Cr2S2ClI (Pmm2)

Cr2S2ClI was built from Cr2Se2ClI (Pmm2; itself a constructed crystal) by replacing Se by S.

rev-vdW-DF2: plane-wave DFT (VASP), gave the structure
HSE06: hybrid DFT (VASP), at the rev-vdW-DF2 geometry
r2SCAN+rVV10: meta-GGA DFT (VASP), relaxed for itself
TM: meta-GGA DFT (VASP), at the rev-vdW-DF2 geometry

Computing times, on virtual CPUs of a shared Intel Xeon server
Method | k-points | One run
rev-vdW-DF2 (VASP) | 10×7×5 | not given
r2SCAN+rVV10 (VASP) | 10×7×5 | not given
TM (VASP) | 10×7×5 | not given
HSE06 (VASP) | 6×4×3 | not given
PBEsol+DMFT (w2dynamics) | 10×8×4 | 24 min on 8 CPUs
One run is the wall time to compute the 6-atom cell from scratch, at fixed geometry with those k-points, plus any analysis of its bands, orbitals and charges, which differs between methods. DMFT's k-points and times are for primitive cells, which can have fewer atoms, and one run covers its bands and all the iterations of its loop.

Spin-orbit coupling is left out of the properties listed below, though the crystal holds I. The formation energy's elemental references include the I2 molecule and the S8 molecule. TM is Tao and Mo's meta-GGA, which comes from an expansion of the density matrix. TM typically makes a semiconductor's gap 1.0 eV too narrow. The spins were started parallel, and another order may lie lower.

The crystal is orthorhombic (Pmm2). Its primitive cell in extended XYZ format, in Å:
6
Lattice="-3.5535 0 0 0 -4.7008 0 0 0 8.0841" pbc="T T T"
Cl -1.777 0 6.48
Cr 0 0 8.082
Cr -1.777 -2.35 2.023
S 0 -2.35 0.436
S -1.777 0 1.599
I 0 -2.35 4.027

Band gap (eV): rev-vdW-DF2 gives 0.25, HSE06 gives 1.46, r2SCAN+rVV10 gives 0.72, TM gives 0.67
Formation energy (eV/atom): rev-vdW-DF2 gives −0.872
Spin moment per atom (μB): rev-vdW-DF2 gives 1.00, HSE06 gives 1.00, r2SCAN+rVV10 gives 1.00, TM gives 1.00
Volume per atom (Å³): rev-vdW-DF2 gives 22.51, r2SCAN+rVV10 gives 22.76

The rev-vdW-DF2 gap is so narrow that the bands may be crossed or inverted. Dynamical mean-field theory (PBEsol+DMFT in w2dynamics; U = 5.7 eV and J = 0.7 eV on Cr d; a static U of 4 eV on Cl p and 3 eV on I p and 3 eV on S p) describes the paramagnet at 600 K. Such results depend on U and J, and a gap is typically 0.6 eV off. The paramagnet is an insulator, whose states are 50% Cr d just below the gap and 68% just above. It has a gap of about 1.0 eV and unscreened d moments of up to 3.1 μB.